Relaxed structures: I41/amd Sn(100) on Pnnm CuSe2(010)

4 cells of Sn(100) on 4 of CuSe2(010), with [001] along [101]; the film is strained by +3.3% and −2.6% in the plane and −0.3% along its normal. The learned potential PET-MAD placed the film on the substrate, for up to three pairs of terminations. DFT then relaxed up to 6 Å on each side of the interface, with the rest of the substrate held and the rest of the film rigid, and the same atoms of each slab alone.

The strained slab of I41/amd Sn(100) alone (Sn32), relaxed in r2SCAN+rVV10:
32
Lattice="3.7371 5.006 0 -11.2114 5.006 0 0 0 21.6" pbc="T T F"
Sn -0.955 2.87 6.588
Sn -7.496 4.12 6.588
Sn -3.288 4.754 6.576
Sn 0.914 5.373 6.588
Sn -9.828 6.005 6.576
Sn -5.628 6.623 6.588
Sn -1.419 7.257 6.576
Sn -7.959 8.508 6.576
Sn -4.269 3.44 9.344
Sn -2.401 5.943 9.344
Sn -8.941 7.194 9.344
Sn -7.072 9.697 9.344
Sn -1.846 1.678 9.353
Sn 0.023 4.181 9.353
Sn -6.517 5.433 9.353
Sn -4.649 7.936 9.353
Sn -5.073 2.359 12.272
Sn -1.054 2.747 12.277
Sn -7.594 3.999 12.277
Sn -3.204 4.862 12.272
Sn 0.814 5.25 12.277
Sn -9.744 6.114 12.272
Sn -5.726 6.502 12.277
Sn -7.876 8.617 12.272
Sn -1.865 1.659 15.034
Sn -4.266 3.455 15.025
Sn 0.004 4.162 15.034
Sn -6.536 5.414 15.034
Sn -2.398 5.958 15.025
Sn -8.937 7.209 15.025
Sn -4.667 7.917 15.034
Sn -7.069 9.713 15.025
